Relaxed surfaces of CsSc15Zr6B24N6Sb6 (P-62m)

Miller indices refer to the conventional cell with roughly a = 5.5 Å, c = 30.8 Å. A slab's termination, or an adsorbate's site, needn't be the most stable one. Unless it was free, the lattice is the bulk crystal's, which may come from another functional.

A (0001) slab (24 B, 1 Cs, 6 N, 6 Sb, 15 Sc and 6 Zr atoms), relaxed in r2SCAN with the first 45 atoms held:
58
Lattice="5.5244 0 0 -2.7622 4.7843 0 0 0 43.8375" pbc="T T F"
Sc 1.841 0 13.164
Sc -0.92 1.594 13.164
Sc 1.842 3.19 13.164
B 0 0 14.941
B 3.683 0 14.896
B 0.921 1.595 14.896
B 2.762 1.595 14.941
B -1.841 3.189 14.896
B 0 3.19 14.941
Zr 1.841 0 16.7
Zr -0.921 1.595 16.7
Zr 1.842 3.19 16.7
B 0 0 18.47
B 3.683 0 18.463
B 0.921 1.595 18.463
B 2.762 1.595 18.471
B -1.842 3.19 18.463
B 0 3.19 18.471
Sc 1.842 0 20.22
Sc -0.921 1.595 20.22
Sc 1.841 3.189 20.22
B 0 0 21.969
B 3.683 0 21.976
B 0.921 1.595 21.976
B 2.762 1.595 21.968
B -1.842 3.19 21.976
B 0 3.19 21.968
Zr 1.841 0 23.739
Zr -0.921 1.595 23.739
Zr 1.842 3.19 23.739
B 0 0 25.498
B 3.683 0 25.544
B 0.921 1.595 25.544
B 2.762 1.595 25.498
B -1.841 3.189 25.544
B 0 3.19 25.498
Sc 1.841 0 27.275
Sc -0.92 1.594 27.275
Sc 1.842 3.19 27.275
N 0 0 28.659
N 2.762 1.595 28.663
N 0 3.19 28.663
Sc 3.684 0 29.768
Sc 0.92 1.594 29.768
Sc -1.842 3.19 29.768
Sb 1.842 0 8.14
Sb -0.921 1.595 8.14
Sb 1.841 3.189 8.14
Sc 3.683 0 10.668
Sc 0.921 1.595 10.668
Sc -1.841 3.189 10.668
N 0 0 11.778
N 2.762 1.595 11.778
N 0 3.19 11.778
Sb 1.875 0 32.235
Sb -0.938 1.624 32.235
Sb 1.825 3.16 32.235
Cs 0 0 35.46

A (0001) slab (48 B, 2 Cs, 12 N, 12 Sb, 30 Sc and 12 Zr atoms), relaxed in r2SCAN:
116
Lattice="5.5244 0 0 0 9.5686 0 0 0 47.2358" pbc="T T F"
Cs 5.479 0 8.55
Sb 1.888 0 11.62
Sb 4.592 1.634 11.63
Sb 1.835 3.191 11.551
Sb 4.598 4.784 11.558
Sb 1.835 6.378 11.551
Sb 4.592 7.935 11.63
Sc 3.689 0 14.076
Sc 0.924 1.599 14.068
Sc 3.681 3.196 14.063
Sc 0.919 4.784 14.054
Sc 3.681 6.373 14.063
Sc 0.924 7.97 14.068
N 0.006 0 15.179
N 2.764 1.597 15.176
N 0.001 3.192 15.173
N 2.759 4.784 15.175
N 0.001 6.377 15.173
N 2.764 7.972 15.176
Sc 1.842 0 16.56
Sc 4.605 1.596 16.56
Sc 1.842 3.191 16.559
Sc 4.604 4.784 16.558
Sc 1.842 6.377 16.559
Sc 4.605 7.972 16.56
B 0.001 0 18.338
B 3.684 0 18.293
B 0.921 1.595 18.293
B 2.763 1.595 18.338
B 0 3.19 18.338
B 3.683 3.19 18.294
B 0.921 4.784 18.294
B 2.763 4.784 18.338
B 0 6.379 18.338
B 3.683 6.379 18.294
B 0.921 7.974 18.293
B 2.763 7.974 18.338
Zr 1.842 0 20.097
Zr 4.605 1.595 20.097
Zr 1.842 3.19 20.097
Zr 4.604 4.784 20.097
Zr 1.842 6.379 20.097
Zr 4.605 7.974 20.097
B 0.001 0 21.868
B 3.684 0 21.863
B 0.922 1.595 21.863
B 2.763 1.595 21.868
B 0.001 3.19 21.868
B 3.684 3.19 21.863
B 0.922 4.784 21.863
B 2.763 4.784 21.867
B 0.001 6.379 21.868
B 3.684 6.379 21.863
B 0.922 7.974 21.863
B 2.763 7.974 21.868
Sc 1.842 0 23.618
Sc 4.605 1.595 23.618
Sc 1.842 3.19 23.618
Sc 4.605 4.784 23.618
Sc 1.842 6.379 23.618
Sc 4.605 7.974 23.618
B 0.001 0 25.368
B 3.684 0 25.373
B 0.922 1.595 25.373
B 2.763 1.595 25.368
B 0.001 3.19 25.368
B 3.684 3.19 25.373
B 0.922 4.784 25.373
B 2.763 4.784 25.368
B 0.001 6.379 25.368
B 3.684 6.379 25.373
B 0.922 7.974 25.373
B 2.763 7.974 25.368
Zr 1.842 0 27.139
Zr 4.604 1.595 27.139
Zr 1.842 3.19 27.139
Zr 4.604 4.784 27.139
Zr 1.842 6.379 27.139
Zr 4.604 7.974 27.139
B 0.001 0 28.898
B 3.683 0 28.942
B 0.921 1.595 28.942
B 2.763 1.595 28.898
B 0.001 3.189 28.898
B 3.684 3.189 28.942
B 0.922 4.784 28.942
B 2.763 4.784 28.897
B 0.001 6.379 28.898
B 3.684 6.379 28.942
B 0.921 7.974 28.942
B 2.763 7.974 28.898
Sc 1.842 0 30.677
Sc 4.604 1.593 30.677
Sc 1.842 3.188 30.676
Sc 4.604 4.784 30.675
Sc 1.842 6.38 30.676
Sc 4.604 7.976 30.677
N 5.521 0 32.061
N 2.763 1.592 32.063
N 0.002 3.187 32.06
N 2.768 4.784 32.057
N 0.002 6.381 32.06
N 2.763 7.976 32.063
Sc 3.682 0 33.182
Sc 0.919 1.589 33.172
Sc 3.686 3.186 33.167
Sc 0.926 4.784 33.16
Sc 3.686 6.383 33.167
Sc 0.919 7.98 33.172
Sb 1.83 3.15 35.605
Sb 4.65 4.784 35.616
Sb 1.83 6.418 35.605
Sb 1.836 0 35.678
Sb 4.597 1.593 35.685
Sb 4.597 7.975 35.685
Cs 2.717 4.784 38.686
